Relaxed crystal structures

Sr6MgZr(BO3)6 (R-3), relaxed in r2SCAN:
{"group": "R-3", "cell": {"a": 12.092, "c": 9.268}, "sites": [["Sr", "18f", 0.0338, 0.468, 0.3137], ["Mg", "3a", 0, 0, 0], ["Zr", "3b", 0, 0, 0.5], ["B", "18f", 0.0595, 0.1918, 0.2298], ["O", "18f", 0.0107, 0.2664, 0.1855], ["O", "18f", 0.029, 0.8741, 0.1418], ["O", "18f", 0.0508, 0.1617, 0.3778]]}

Sr3Sc(BO3)3 (R-3), relaxed in r2SCAN:
{"group": "R-3", "cell": {"a": 12.119, "c": 9.193}, "sites": [["Sr", "18f", 0.0404, 0.4709, 0.3088], ["Sc", "3a", 0, 0, 0], ["Sc", "3b", 0, 0, 0.5], ["B", "18f", 0.0569, 0.1931, 0.2333], ["O", "18f", 0.006, 0.2646, 0.1857], ["O", "18f", 0.0338, 0.8787, 0.1395], ["O", "18f", 0.0526, 0.1645, 0.3799]]}
